Relaxed crystal structures

Zr3TiC4 (Pm-3m), relaxed in r2SCAN:
{"group": "Pm-3m", "cell": {"a": 4.632}, "sites": [["Ti", "1a", 0, 0, 0], ["Zr", "3c", 0, 0.5, 0.5], ["C", "1b", 0.5, 0.5, 0.5], ["C", "3d", 0.5, 0, 0]]}

ScZr6TaC8 (Fm-3m), relaxed in r2SCAN:
{"group": "Fm-3m", "cell": {"a": 9.343}, "sites": [["Ta", "4a", 0, 0, 0], ["Sc", "4b", 0.5, 0.5, 0.5], ["Zr", "24d", 0, 0.25, 0.25], ["C", "24e", 0.2432, 0, 0], ["C", "8c", 0.25, 0.25, 0.25]]}

Zr3SiC2 (P63/mmc), relaxed in r2SCAN:
{"group": "P6_3/mmc", "cell": {"a": 3.345, "c": 18.844}, "sites": [["Zr", "2a", 0, 0, 0], ["Zr", "4f", "1/3", "2/3", 0.1387], ["Si", "2b", 0, 0, 0.25], ["C", "4f", "1/3", "2/3", 0.5743]]}

Zr3SnC (Pm-3m), relaxed in r2SCAN:
{"group": "Pm-3m", "cell": {"a": 4.563}, "sites": [["Sn", "1a", 0, 0, 0], ["C", "1b", 0.5, 0.5, 0.5], ["Zr", "3c", 0, 0.5, 0.5]]}

Zr6TaAlC8 (Fm-3m), relaxed in r2SCAN:
{"group": "Fm-3m", "cell": {"a": 9.282}, "sites": [["Ta", "4a", 0, 0, 0], ["Al", "4b", 0.5, 0.5, 0.5], ["Zr", "24d", 0, 0.25, 0.25], ["C", "24e", 0.246, 0, 0], ["C", "8c", 0.25, 0.25, 0.25]]}

HfZr3C4 (R-3m), relaxed in r2SCAN:
{"group": "R-3m", "cell": {"a": 3.319, "c": 32.523}, "sites": [["Hf", "3a", 0, 0, 0], ["Zr", "3b", 0, 0, 0.5], ["Zr", "6c", 0, 0, 0.2505], ["C", "6c", 0, 0, 0.3741], ["C", "6c", 0, 0, 0.1247]]}

HfZr3C4 (P-6m2), relaxed in r2SCAN:
{"group": "P-6m2", "cell": {"a": 3.31, "c": 22.157}, "sites": [["Hf", "2g", 0, 0, 0.0661], ["Zr", "2h", "1/3", "2/3", 0.1876], ["Zr", "2i", "2/3", "1/3", 0.3099], ["Zr", "2g", 0, 0, 0.4327], ["C", "1c", "1/3", "2/3", 0], ["C", "2i", "2/3", "1/3", 0.1239], ["C", "2g", 0, 0, 0.2486], ["C", "2h", "1/3", "2/3", 0.3731], ["C", "1f", "2/3", "1/3", 0.5]]}
